Relaxed structures from a DFT study of SiMe3Cl adsorbed on bare NiSi(010), in the setting Pnma, whose b is the shortest axis

They can include metastable forms and reference structures, such as a clean host or a free molecule. Learned potentials proposed many of the starting structures, and made any amorphous part.

A slab (C3ClH9Ni40Si41), relaxed in r2SCAN+rVV10 with the first 32 atoms held:
94
Lattice="10.1792 0 0 0 11.0949 0 0 0 28" pbc="T T F"
Si 4.181 0.468 5
Si 9.271 0.468 5
Si 1.636 2.305 5
Si 6.726 2.305 5
Ni 5.048 3.819 5
Ni 10.138 3.819 5
Ni 2.503 4.502 5
Ni 7.593 4.502 5
Si 4.181 6.016 5
Si 9.271 6.016 5
Si 1.636 7.853 5
Si 6.726 7.853 5
Ni 5.048 9.367 5
Ni 10.138 9.367 5
Ni 2.503 10.049 5
Ni 7.593 10.049 5
Ni 2.586 1.046 6.674
Ni 7.676 1.046 6.674
Ni 0.041 1.728 6.674
Ni 5.131 1.728 6.674
Si 3.453 3.242 6.674
Si 8.543 3.242 6.674
Si 0.908 5.079 6.674
Si 5.998 5.079 6.674
Ni 2.586 6.593 6.674
Ni 7.676 6.593 6.674
Ni 0.041 7.276 6.674
Ni 5.131 7.276 6.674
Si 3.453 8.79 6.674
Si 8.543 8.79 6.674
Si 0.908 10.627 6.674
Si 5.998 10.627 6.674
Si 4.184 5.858 8.199
Si 9.27 5.857 8.201
Si 1.637 8.014 8.204
Si 6.717 8.013 8.206
Ni 2.47 4.415 8.336
Si 4.159 0.566 8.409
Si 9.269 0.566 8.423
Si 1.619 2.219 8.408
Si 6.715 2.215 8.415
Ni 5.03 3.731 8.376
Ni 10.115 3.73 8.37
Ni 7.563 4.41 8.356
Ni 5.005 9.47 8.388
Ni 10.115 9.465 8.373
Ni 2.482 10.138 8.374
Ni 7.583 10.142 8.36
Ni 2.583 6.603 9.632
Ni 7.674 6.611 9.646
Ni 0.042 7.248 9.644
Ni 5.111 7.263 9.649
Si 0.893 5.14 9.925
Si 5.973 5.162 9.922
Si 8.516 8.706 9.912
Si 3.371 8.713 9.981
Ni 2.539 1.126 10.218
Ni 7.646 1.108 10.229
Ni 0.009 1.67 10.245
Ni 5.085 1.691 10.213
Si 3.469 3.341 10.164
Si 8.585 3.322 10.175
Si 1.008 10.516 10.214
Si 6.088 10.553 10.161
Ni 7.555 4.938 11.532
Ni 5.037 8.948 11.495
Ni 10.094 8.918 11.516
Si 4.111 11.064 11.465
Si 9.229 0.008 11.597
Si 6.679 2.757 11.626
Ni 4.974 4.174 11.603
Ni 10.068 4.185 11.621
Ni 2.467 4.955 11.555
Si 4.29 6.4 11.61
Si 9.355 6.406 11.605
Si 1.687 7.381 11.585
Si 6.822 7.45 11.61
Ni 7.536 9.669 11.627
Si 1.594 2.761 11.658
Ni 2.428 9.611 11.803
H 4.702 1.159 13.898
Cl 1.824 10.232 14.085
H 5.048 9.204 14.248
H 3.381 1.99 14.725
C 4.158 1.231 14.843
C 4.651 9.294 15.263
Si 3.449 10.697 15.383
H 4.181 8.344 15.526
H 4.868 1.586 15.597
H 5.493 9.461 15.94
H 1.897 0.521 17.07
C 2.648 10.824 17.053
H 2.163 9.887 17.332
H 3.4 11.056 17.812

A slab (C3ClH9Ni40Si41), relaxed in r2SCAN+rVV10 with the first 32 atoms held:
94
Lattice="10.1792 0 0 0 11.0949 0 0 0 28" pbc="T T F"
Si 4.181 0.468 5
Si 9.271 0.468 5
Si 1.636 2.305 5
Si 6.726 2.305 5
Ni 5.048 3.819 5
Ni 10.138 3.819 5
Ni 2.503 4.502 5
Ni 7.593 4.502 5
Si 4.181 6.016 5
Si 9.271 6.016 5
Si 1.636 7.853 5
Si 6.726 7.853 5
Ni 5.048 9.367 5
Ni 10.138 9.367 5
Ni 2.503 10.049 5
Ni 7.593 10.049 5
Ni 2.586 1.046 6.674
Ni 7.676 1.046 6.674
Ni 0.041 1.728 6.674
Ni 5.131 1.728 6.674
Si 3.453 3.242 6.674
Si 8.543 3.242 6.674
Si 0.908 5.079 6.674
Si 5.998 5.079 6.674
Ni 2.586 6.593 6.674
Ni 7.676 6.593 6.674
Ni 0.041 7.276 6.674
Ni 5.131 7.276 6.674
Si 3.453 8.79 6.674
Si 8.543 8.79 6.674
Si 0.908 10.627 6.674
Si 5.998 10.627 6.674
Si 4.184 5.858 8.199
Si 9.27 5.857 8.201
Si 1.636 8.013 8.204
Si 6.717 8.013 8.206
Ni 2.47 4.415 8.336
Si 4.159 0.567 8.41
Si 9.269 0.566 8.423
Si 1.619 2.218 8.409
Si 6.715 2.214 8.415
Ni 5.03 3.731 8.375
Ni 10.115 3.73 8.37
Ni 7.562 4.41 8.356
Ni 5.005 9.47 8.387
Ni 10.115 9.465 8.372
Ni 2.482 10.138 8.373
Ni 7.582 10.142 8.36
Ni 2.583 6.603 9.632
Ni 7.673 6.611 9.647
Ni 0.042 7.248 9.644
Ni 5.111 7.263 9.65
Si 0.893 5.139 9.925
Si 5.973 5.161 9.922
Si 8.515 8.706 9.912
Si 3.372 8.715 9.979
Ni 2.539 1.124 10.219
Ni 7.644 1.107 10.23
Ni 0.008 1.67 10.245
Ni 5.084 1.69 10.216
Si 3.467 3.34 10.162
Si 8.583 3.321 10.175
Si 1.006 10.516 10.213
Si 6.083 10.554 10.161
Ni 7.554 4.936 11.533
Ni 5.036 8.95 11.495
Ni 10.093 8.918 11.515
Si 4.112 11.07 11.476
Si 9.227 0.009 11.597
Si 6.679 2.755 11.629
Ni 4.973 4.171 11.601
Ni 10.067 4.184 11.62
Ni 2.466 4.954 11.555
Si 4.29 6.396 11.606
Si 9.354 6.405 11.604
Si 1.687 7.382 11.584
Si 6.821 7.451 11.609
Ni 7.534 9.671 11.625
Si 1.594 2.76 11.659
Ni 2.427 9.611 11.799
H 4.915 0.797 14.054
Cl 1.81 10.238 14.073
H 4.918 8.85 14.212
H 3.682 1.737 14.906
C 4.36 0.885 14.992
C 4.484 8.895 15.216
H 3.895 7.988 15.367
Si 3.453 10.418 15.417
H 5.088 1.109 15.778
H 5.305 8.897 15.937
H 1.975 0.295 17.144
C 2.637 10.525 17.082
H 2.048 9.629 17.288
H 3.394 10.621 17.865

A slab (C3ClH9Ni40Si41), relaxed in r2SCAN+rVV10 with the first 32 atoms held:
94
Lattice="10.1792 0 0 0 11.0949 0 0 0 28" pbc="T T F"
Si 4.181 0.468 5
Si 9.271 0.468 5
Si 1.636 2.305 5
Si 6.726 2.305 5
Ni 5.048 3.819 5
Ni 10.138 3.819 5
Ni 2.503 4.502 5
Ni 7.593 4.502 5
Si 4.181 6.016 5
Si 9.271 6.016 5
Si 1.636 7.853 5
Si 6.726 7.853 5
Ni 5.048 9.367 5
Ni 10.138 9.367 5
Ni 2.503 10.049 5
Ni 7.593 10.049 5
Ni 2.586 1.046 6.674
Ni 7.676 1.046 6.674
Ni 0.041 1.728 6.674
Ni 5.131 1.728 6.674
Si 3.453 3.242 6.674
Si 8.543 3.242 6.674
Si 0.908 5.079 6.674
Si 5.998 5.079 6.674
Ni 2.586 6.593 6.674
Ni 7.676 6.593 6.674
Ni 0.041 7.276 6.674
Ni 5.131 7.276 6.674
Si 3.453 8.79 6.674
Si 8.543 8.79 6.674
Si 0.908 10.627 6.674
Si 5.998 10.627 6.674
Si 4.184 5.858 8.209
Si 9.264 5.865 8.204
Si 1.635 8.015 8.201
Si 6.727 8.005 8.208
Ni 7.559 4.41 8.348
Ni 10.103 9.462 8.346
Si 4.171 0.557 8.416
Si 9.254 0.566 8.425
Si 1.614 2.208 8.41
Si 6.713 2.205 8.422
Ni 5.034 3.727 8.363
Ni 10.116 3.73 8.389
Ni 2.475 4.398 8.386
Ni 5.019 9.454 8.351
Ni 2.483 10.142 8.379
Ni 7.572 10.137 8.369
Ni 2.589 6.617 9.644
Ni 0.035 7.275 9.645
Ni 7.674 6.614 9.662
Ni 5.134 7.254 9.662
Si 5.978 5.147 9.926
Si 0.871 5.185 9.913
Si 3.437 8.714 9.923
Si 8.516 8.728 9.93
Ni 2.538 1.083 10.21
Ni 7.629 1.094 10.246
Ni 5.096 1.665 10.231
Si 3.518 3.302 10.178
Si 8.547 3.31 10.164
Si 0.915 10.546 10.167
Si 6.038 10.536 10.169
Ni 10.163 1.667 10.256
Ni 2.463 4.917 11.492
Ni 7.557 4.927 11.534
Ni 5.011 8.929 11.542
Ni 10.095 8.931 11.548
Si 4.135 0.009 11.612
Si 1.571 2.758 11.552
Ni 4.982 4.183 11.628
Ni 10.051 4.188 11.595
Si 4.265 6.401 11.611
Si 9.349 6.426 11.599
Si 1.729 7.473 11.597
Si 6.821 7.465 11.617
Ni 2.423 9.697 11.596
Ni 7.519 9.69 11.628
Si 9.219 0.024 11.673
Si 6.673 2.741 11.661
H 9.382 3.735 13.762
Cl 2.029 1.749 13.992
H 1.923 5.092 14.247
H 8.994 2.214 14.578
C 9.448 3.198 14.72
Si 1.015 3.077 15.324
C 1.933 4.682 15.262
H 8.838 3.76 15.434
H 2.973 4.563 15.57
H 1.46 5.415 15.923
H 0.633 1.253 16.944
C 1.132 2.223 16.967
H 2.171 2.066 17.261
H 0.65 2.832 17.737

A slab (C3ClH9Ni40Si41), relaxed in r2SCAN+rVV10 with the first 32 atoms held:
94
Lattice="10.1792 0 0 0 11.0949 0 0 0 28" pbc="T T F"
Si 4.181 0.468 5
Si 9.271 0.468 5
Si 1.636 2.305 5
Si 6.726 2.305 5
Ni 5.048 3.819 5
Ni 10.138 3.819 5
Ni 2.503 4.502 5
Ni 7.593 4.502 5
Si 4.181 6.016 5
Si 9.271 6.016 5
Si 1.636 7.853 5
Si 6.726 7.853 5
Ni 5.048 9.367 5
Ni 10.138 9.367 5
Ni 2.503 10.049 5
Ni 7.593 10.049 5
Ni 2.586 1.046 6.674
Ni 7.676 1.046 6.674
Ni 0.041 1.728 6.674
Ni 5.131 1.728 6.674
Si 3.453 3.242 6.674
Si 8.543 3.242 6.674
Si 0.908 5.079 6.674
Si 5.998 5.079 6.674
Ni 2.586 6.593 6.674
Ni 7.676 6.593 6.674
Ni 0.041 7.276 6.674
Ni 5.131 7.276 6.674
Si 3.453 8.79 6.674
Si 8.543 8.79 6.674
Si 0.908 10.627 6.674
Si 5.998 10.627 6.674
Si 4.18 5.857 8.2
Si 9.274 5.858 8.199
Si 1.627 8.012 8.206
Si 6.727 8.014 8.203
Ni 7.561 4.414 8.337
Si 4.179 0.566 8.422
Si 9.249 0.566 8.41
Si 1.625 2.214 8.415
Si 6.709 2.218 8.409
Ni 5.026 3.73 8.37
Ni 10.12 3.731 8.375
Ni 2.473 4.41 8.355
Ni 5.025 9.466 8.373
Ni 10.095 9.469 8.386
Ni 2.492 10.142 8.361
Ni 7.572 10.139 8.373
Ni 2.584 6.61 9.646
Ni 7.673 6.603 9.632
Ni 5.131 7.248 9.642
Ni 0.021 7.263 9.651
Si 5.983 5.141 9.924
Si 0.883 5.161 9.922
Si 3.425 8.705 9.911
Si 8.462 8.716 9.981
Ni 2.554 1.107 10.229
Ni 7.629 1.125 10.218
Ni 5.097 1.671 10.244
Ni 10.174 1.69 10.215
Si 3.493 3.322 10.174
Si 8.56 3.341 10.164
Si 6.099 10.516 10.214
Si 0.993 10.553 10.16
Ni 2.465 4.938 11.533
Ni 5.004 8.917 11.514
Ni 10.126 8.948 11.497
Si 9.202 11.068 11.478
Si 4.138 0.008 11.593
Si 1.589 2.756 11.629
Ni 4.977 4.185 11.619
Ni 10.063 4.175 11.604
Ni 7.557 4.955 11.553
Si 4.265 6.406 11.603
Si 9.379 6.401 11.611
Si 6.776 7.382 11.584
Si 1.733 7.451 11.61
Ni 2.445 9.671 11.624
Si 6.681 2.762 11.653
Ni 7.517 9.612 11.802
H 9.564 1.347 13.899
Cl 6.892 10.211 14.084
H 0.023 9.397 14.243
H 8.251 2.062 14.837
C 9.075 1.345 14.877
C 9.781 9.44 15.252
Si 8.486 10.757 15.387
H 9.372 8.456 15.487
H 9.807 1.711 15.604
H 0.419 9.648 15.949
H 6.873 0.431 17.095
C 7.684 10.796 17.062
H 7.276 9.82 17.329
H 8.42 11.075 17.821

A slab (C3ClH9Ni40Si41), relaxed in r2SCAN+rVV10 with the first 32 atoms held:
94
Lattice="10.1792 0 0 0 11.0949 0 0 0 28" pbc="T T F"
Si 4.181 0.468 5
Si 9.271 0.468 5
Si 1.636 2.305 5
Si 6.726 2.305 5
Ni 5.048 3.819 5
Ni 10.138 3.819 5
Ni 2.503 4.502 5
Ni 7.593 4.502 5
Si 4.181 6.016 5
Si 9.271 6.016 5
Si 1.636 7.853 5
Si 6.726 7.853 5
Ni 5.048 9.367 5
Ni 10.138 9.367 5
Ni 2.503 10.049 5
Ni 7.593 10.049 5
Ni 2.586 1.046 6.674
Ni 7.676 1.046 6.674
Ni 0.041 1.728 6.674
Ni 5.131 1.728 6.674
Si 3.453 3.242 6.674
Si 8.543 3.242 6.674
Si 0.908 5.079 6.674
Si 5.998 5.079 6.674
Ni 2.586 6.593 6.674
Ni 7.676 6.593 6.674
Ni 0.041 7.276 6.674
Ni 5.131 7.276 6.674
Si 3.453 8.79 6.674
Si 8.543 8.79 6.674
Si 0.908 10.627 6.674
Si 5.998 10.627 6.674
Si 4.174 5.834 8.187
Si 9.269 5.833 8.182
Si 1.629 8.041 8.185
Si 6.724 8.032 8.183
Si 4.163 0.573 8.419
Si 9.269 0.586 8.435
Si 1.623 2.2 8.419
Si 6.71 2.203 8.421
Ni 5.021 3.717 8.39
Ni 10.121 3.714 8.364
Ni 2.465 4.389 8.366
Ni 7.556 4.393 8.365
Ni 5.01 9.473 8.355
Ni 10.105 9.491 8.391
Ni 2.477 10.157 8.382
Ni 7.583 10.154 8.367
Ni 2.576 6.618 9.59
Ni 7.67 6.605 9.597
Ni 0.039 7.247 9.599
Ni 5.122 7.262 9.596
Si 0.887 5.149 9.909
Si 5.96 5.169 9.909
Si 3.413 8.702 9.907
Si 8.513 8.693 9.895
Ni 2.545 1.083 10.223
Ni 7.653 1.099 10.233
Ni 5.078 1.684 10.237
Si 3.409 3.299 10.212
Si 8.635 3.315 10.174
Si 0.908 10.581 10.225
Si 6.062 10.559 10.157
Ni 0.029 1.68 10.268
Si 6.682 2.781 11.536
Ni 7.579 4.943 11.479
Ni 2.448 4.989 11.515
Ni 5.029 8.915 11.48
Ni 10.082 8.926 11.486
Ni 4.96 4.185 11.587
Ni 10.094 4.205 11.619
Si 4.26 6.429 11.556
Si 9.372 6.429 11.587
Si 1.696 7.425 11.57
Si 6.814 7.414 11.578
Ni 7.515 9.641 11.587
Ni 2.418 9.656 11.61
Si 4.13 11.071 11.552
Si 9.171 0.073 11.723
Si 1.618 2.69 11.809
Cl 9.167 0.714 13.726
H 4.712 2.36 13.843
H 1.675 10.923 13.93
H 4.059 4 14.043
Si 2.227 2.287 14.08
C 3.961 2.957 14.365
C 2.228 0.479 14.612
H 3.253 0.107 14.678
H 1.174 4.393 14.835
H 0.003 3.072 14.932
C 1.048 3.338 15.094
H 4.195 2.919 15.434
H 1.765 0.377 15.598
H 1.267 3.225 16.16

A slab (C3ClH9Ni40Si41), relaxed in r2SCAN+rVV10 with the first 32 atoms held:
94
Lattice="10.1792 0 0 0 11.0949 0 0 0 28" pbc="T T F"
Si 4.181 0.468 5
Si 9.271 0.468 5
Si 1.636 2.305 5
Si 6.726 2.305 5
Ni 5.048 3.819 5
Ni 10.138 3.819 5
Ni 2.503 4.502 5
Ni 7.593 4.502 5
Si 4.181 6.016 5
Si 9.271 6.016 5
Si 1.636 7.853 5
Si 6.726 7.853 5
Ni 5.048 9.367 5
Ni 10.138 9.367 5
Ni 2.503 10.049 5
Ni 7.593 10.049 5
Ni 2.586 1.046 6.674
Ni 7.676 1.046 6.674
Ni 0.041 1.728 6.674
Ni 5.131 1.728 6.674
Si 3.453 3.242 6.674
Si 8.543 3.242 6.674
Si 0.908 5.079 6.674
Si 5.998 5.079 6.674
Ni 2.586 6.593 6.674
Ni 7.676 6.593 6.674
Ni 0.041 7.276 6.674
Ni 5.131 7.276 6.674
Si 3.453 8.79 6.674
Si 8.543 8.79 6.674
Si 0.908 10.627 6.674
Si 5.998 10.627 6.674
Si 4.18 5.836 8.192
Si 9.265 5.842 8.192
Si 1.631 8.033 8.183
Si 6.724 8.032 8.186
Si 4.181 0.573 8.427
Si 9.266 0.581 8.438
Si 1.61 2.21 8.407
Si 6.708 2.202 8.418
Ni 5.027 3.717 8.371
Ni 10.11 3.719 8.394
Ni 2.466 4.388 8.382
Ni 7.556 4.39 8.368
Ni 5.016 9.47 8.357
Ni 10.102 9.475 8.356
Ni 2.488 10.151 8.366
Ni 7.576 10.153 8.369
Ni 2.584 6.62 9.594
Ni 7.671 6.622 9.6
Ni 0.034 7.268 9.613
Ni 5.128 7.257 9.613
Si 0.881 5.175 9.905
Si 5.983 5.151 9.911
Si 3.42 8.706 9.906
Si 8.506 8.714 9.914
Ni 2.549 1.085 10.175
Ni 7.642 1.077 10.215
Si 3.475 3.283 10.203
Si 8.512 3.277 10.21
Si 6.056 10.54 10.172
Si 0.955 10.552 10.168
Ni 0.01 1.677 10.287
Ni 5.104 1.673 10.263
Ni 2.468 4.948 11.474
Ni 7.558 4.961 11.498
Ni 5.013 8.915 11.504
Ni 10.105 8.922 11.508
Si 4.128 0.002 11.571
Si 9.225 -0.001 11.608
Ni 4.984 4.187 11.589
Ni 10.064 4.167 11.566
Si 4.264 6.415 11.571
Si 9.367 6.406 11.571
Si 1.723 7.431 11.575
Si 6.814 7.425 11.583
Ni 2.433 9.662 11.611
Ni 7.524 9.659 11.63
Si 1.601 2.705 11.72
Si 6.681 2.673 11.771
Cl 2.081 2.022 13.653
Si 6.935 2.282 14.092
H 7.094 10.884 14.112
H 9.401 1.913 14.188
H 5.417 0.31 14.337
H 9.012 3.635 14.265
C 6.455 0.539 14.59
C 8.7 2.641 14.601
H 4.735 3.369 14.56
H 6.059 4.54 14.653
C 5.766 3.514 14.892
H 6.567 0.429 15.674
H 8.795 2.611 15.691
H 5.784 3.401 15.98

A slab (C3ClH9Ni40Si41), relaxed in r2SCAN+rVV10 with the first 32 atoms held:
94
Lattice="10.1792 0 0 0 11.0949 0 0 0 28" pbc="T T F"
Si 4.181 0.468 5
Si 9.271 0.468 5
Si 1.636 2.305 5
Si 6.726 2.305 5
Ni 5.048 3.819 5
Ni 10.138 3.819 5
Ni 2.503 4.502 5
Ni 7.593 4.502 5
Si 4.181 6.016 5
Si 9.271 6.016 5
Si 1.636 7.853 5
Si 6.726 7.853 5
Ni 5.048 9.367 5
Ni 10.138 9.367 5
Ni 2.503 10.049 5
Ni 7.593 10.049 5
Ni 2.586 1.046 6.674
Ni 7.676 1.046 6.674
Ni 0.041 1.728 6.674
Ni 5.131 1.728 6.674
Si 3.453 3.242 6.674
Si 8.543 3.242 6.674
Si 0.908 5.079 6.674
Si 5.998 5.079 6.674
Ni 2.586 6.593 6.674
Ni 7.676 6.593 6.674
Ni 0.041 7.276 6.674
Ni 5.131 7.276 6.674
Si 3.453 8.79 6.674
Si 8.543 8.79 6.674
Si 0.908 10.627 6.674
Si 5.998 10.627 6.674
Si 4.179 5.83 8.186
Si 9.265 5.839 8.181
Si 1.624 8.042 8.181
Si 6.728 8.032 8.189
Ni 7.558 4.399 8.349
Si 4.171 0.565 8.412
Si 9.263 0.59 8.44
Si 1.613 2.206 8.408
Si 6.718 2.197 8.432
Ni 5.028 3.712 8.38
Ni 10.114 3.716 8.383
Ni 2.465 4.386 8.376
Ni 5.016 9.473 8.369
Ni 10.096 9.491 8.376
Ni 2.478 10.152 8.384
Ni 7.58 10.153 8.357
Ni 2.578 6.614 9.579
Ni 7.674 6.616 9.608
Ni 0.027 7.259 9.592
Ni 5.13 7.252 9.599
Si 0.872 5.176 9.902
Si 5.975 5.158 9.905
Si 3.421 8.69 9.899
Si 8.512 8.729 9.921
Ni 2.537 1.078 10.181
Ni 5.086 1.673 10.232
Si 3.455 3.293 10.197
Si 8.589 3.314 10.174
Si 6.104 10.54 10.185
Si 0.865 10.585 10.217
Ni 7.659 1.102 10.255
Ni 0.021 1.694 10.283
Ni 7.57 4.946 11.497
Ni 2.454 4.972 11.482
Ni 5.028 8.91 11.477
Ni 10.088 8.904 11.511
Si 4.122 11.067 11.521
Si 6.674 2.753 11.6
Ni 4.974 4.183 11.589
Ni 10.076 4.205 11.601
Si 4.266 6.414 11.562
Si 9.367 6.438 11.583
Si 1.71 7.433 11.556
Si 6.812 7.413 11.58
Ni 2.409 9.67 11.567
Si 1.605 2.728 11.722
Ni 7.54 9.638 11.654
Si 9.222 0.105 11.792
Cl 2.212 2.085 13.635
H 6.511 0.206 14.035
H 7.234 9.682 14.031
Si 9.013 0.381 14.137
H 8.116 2.694 14.246
C 7.323 10.696 14.447
H 9.859 2.703 14.55
C 8.934 2.154 14.731
H 0.065 9.416 14.728
H 1.141 10.816 14.816
C 0.131 10.465 15.029
H 7.154 10.6 15.524
H 8.741 2.162 15.808
H 10.15 10.519 16.11

A slab (C3ClH9Ni40Si41), relaxed in rev-vdW-DF2 with the first 32 atoms held:
94
Lattice="10.2708 0 0 0 11.1947 0 0 0 28.252" pbc="T T F"
Si 4.219 0.472 5.045
Si 9.354 0.472 5.045
Si 1.651 2.326 5.045
Si 6.787 2.326 5.045
Ni 5.093 3.853 5.045
Ni 10.229 3.853 5.045
Ni 2.526 4.543 5.045
Ni 7.661 4.543 5.045
Si 4.219 6.07 5.045
Si 9.354 6.07 5.045
Si 1.651 7.924 5.045
Si 6.787 7.924 5.045
Ni 5.093 9.451 5.045
Ni 10.229 9.451 5.045
Ni 2.526 10.139 5.045
Ni 7.661 10.139 5.045
Ni 2.609 1.055 6.734
Ni 7.745 1.055 6.734
Ni 0.041 1.744 6.734
Ni 5.177 1.744 6.734
Si 3.484 3.271 6.734
Si 8.62 3.271 6.734
Si 0.916 5.125 6.734
Si 6.052 5.125 6.734
Ni 2.609 6.652 6.734
Ni 7.745 6.652 6.734
Ni 0.041 7.341 6.734
Ni 5.177 7.341 6.734
Si 3.484 8.869 6.734
Si 8.62 8.869 6.734
Si 0.916 10.723 6.734
Si 6.052 10.723 6.734
Si 4.213 5.937 8.292
Si 9.342 5.935 8.292
Si 1.641 8.06 8.294
Si 6.766 8.057 8.298
Ni 5.073 3.779 8.44
Ni 10.205 3.777 8.436
Ni 2.496 4.462 8.408
Ni 7.632 4.458 8.424
Ni 5.051 9.543 8.448
Ni 10.207 9.541 8.438
Ni 2.503 10.215 8.436
Ni 7.647 10.219 8.425
Si 4.181 0.563 8.478
Si 9.337 0.562 8.489
Si 1.619 2.242 8.479
Si 6.76 2.241 8.481
Ni 2.607 6.669 9.766
Ni 7.742 6.675 9.785
Ni 0.041 7.309 9.777
Ni 5.158 7.324 9.793
Si 0.914 5.176 10.01
Si 6.04 5.193 10.011
Si 8.604 8.8 9.999
Si 3.422 8.812 10.065
Si 8.655 3.34 10.239
Si 3.498 3.362 10.233
Si 6.126 10.657 10.22
Ni 2.563 1.123 10.29
Ni 7.713 1.109 10.291
Ni 0.008 1.691 10.309
Ni 5.131 1.711 10.278
Si 1.004 10.622 10.275
Si 4.169 0.039 11.616
Ni 7.626 4.916 11.637
Ni 5.082 9.096 11.605
Ni 10.184 9.055 11.618
Si 9.314 0.06 11.714
Si 6.746 2.723 11.742
Ni 5.03 4.157 11.688
Ni 10.165 4.173 11.701
Ni 2.489 4.946 11.659
Si 4.335 6.38 11.737
Si 9.44 6.395 11.726
Si 1.708 7.519 11.712
Si 6.881 7.59 11.735
Ni 7.607 9.812 11.705
Si 1.61 2.737 11.763
Ni 2.458 9.764 11.868
H 4.459 1.43 14.048
Cl 1.782 10.406 14.187
H 5.081 9.568 14.4
C 3.964 1.442 15.033
H 3.14 2.169 14.987
C 4.656 9.617 15.416
Si 3.356 10.946 15.537
H 4.237 8.629 15.656
H 4.703 1.804 15.766
H 5.477 9.827 16.119
H 1.701 0.526 17.22
C 2.516 10.983 17.205
H 2.095 10 17.459
H 3.241 0.064 17.986

A slab (C3ClH9Ni40Si41), relaxed in vdW-DF2 with the first 32 atoms held:
94
Lattice="10.5823 0 0 0 11.5342 0 0 0 29.1088" pbc="T T F"
Si 4.347 0.486 5.198
Si 9.638 0.486 5.198
Si 1.701 2.396 5.198
Si 6.992 2.396 5.198
Ni 5.248 3.97 5.198
Ni 10.54 3.97 5.198
Ni 2.602 4.68 5.198
Ni 7.894 4.68 5.198
Si 4.347 6.254 5.198
Si 9.638 6.254 5.198
Si 1.701 8.164 5.198
Si 6.992 8.164 5.198
Ni 5.248 9.738 5.198
Ni 10.54 9.738 5.198
Ni 2.602 10.447 5.198
Ni 7.894 10.447 5.198
Ni 2.688 1.087 6.938
Ni 7.98 1.087 6.938
Ni 0.043 1.796 6.938
Ni 5.334 1.796 6.938
Si 3.59 3.37 6.938
Si 8.881 3.37 6.938
Si 0.944 5.28 6.938
Si 6.236 5.28 6.938
Ni 2.688 6.854 6.938
Ni 7.98 6.854 6.938
Ni 0.043 7.564 6.938
Ni 5.334 7.564 6.938
Si 3.59 9.138 6.938
Si 8.881 9.138 6.938
Si 0.944 11.048 6.938
Si 6.236 11.048 6.938
Si 4.303 0.466 8.643
Si 9.604 0.468 8.649
Si 6.961 2.42 8.643
Si 4.311 6.231 8.645
Si 9.601 6.229 8.642
Si 1.664 8.188 8.646
Si 6.954 8.187 8.645
Si 1.664 2.414 8.651
Ni 5.252 4 8.662
Ni 10.541 3.998 8.665
Ni 2.605 4.649 8.662
Ni 7.896 4.65 8.665
Ni 5.248 9.77 8.67
Ni 10.543 9.771 8.669
Ni 2.603 10.417 8.665
Ni 7.898 10.421 8.659
Ni 2.652 1.142 10.395
Ni 7.95 1.142 10.38
Ni 0.009 1.741 10.39
Ni 5.303 1.752 10.355
Si 3.614 3.336 10.397
Si 8.905 3.33 10.403
Si 0.966 5.321 10.396
Si 6.256 5.323 10.397
Ni 2.653 6.902 10.367
Ni 7.944 6.905 10.371
Ni 0.005 7.51 10.367
Ni 5.297 7.512 10.38
Si 3.601 9.093 10.406
Si 8.896 9.093 10.391
Si 0.974 11.084 10.411
Si 6.27 11.092 10.391
Ni 5.228 3.995 11.93
Ni 10.516 4.003 11.932
Ni 2.583 4.662 11.931
Ni 7.87 4.659 11.928
Ni 5.235 9.758 11.911
Ni 10.509 9.75 11.919
Ni 7.871 10.416 11.931
Si 4.342 0.365 12.02
Ni 2.581 10.409 11.954
Si 9.617 0.361 12.07
Si 1.684 2.528 12.069
Si 6.977 2.515 12.072
Si 4.334 6.138 12.073
Si 9.62 6.143 12.067
Si 1.673 8.258 12.066
Si 6.981 8.272 12.07
H 4.558 8.983 14.642
H 5.31 0.439 15.045
Cl 1.968 11.189 15.142
H 3.412 8.183 15.725
C 4.219 8.918 15.68
C 4.984 0.381 16.087
H 5.055 8.547 16.281
Si 3.658 10.599 16.313
H 4.62 1.367 16.383
H 5.86 0.142 16.699
C 3.06 10.509 18.096
H 2.257 9.777 18.205
H 2.686 11.476 18.436
H 3.882 10.212 18.755
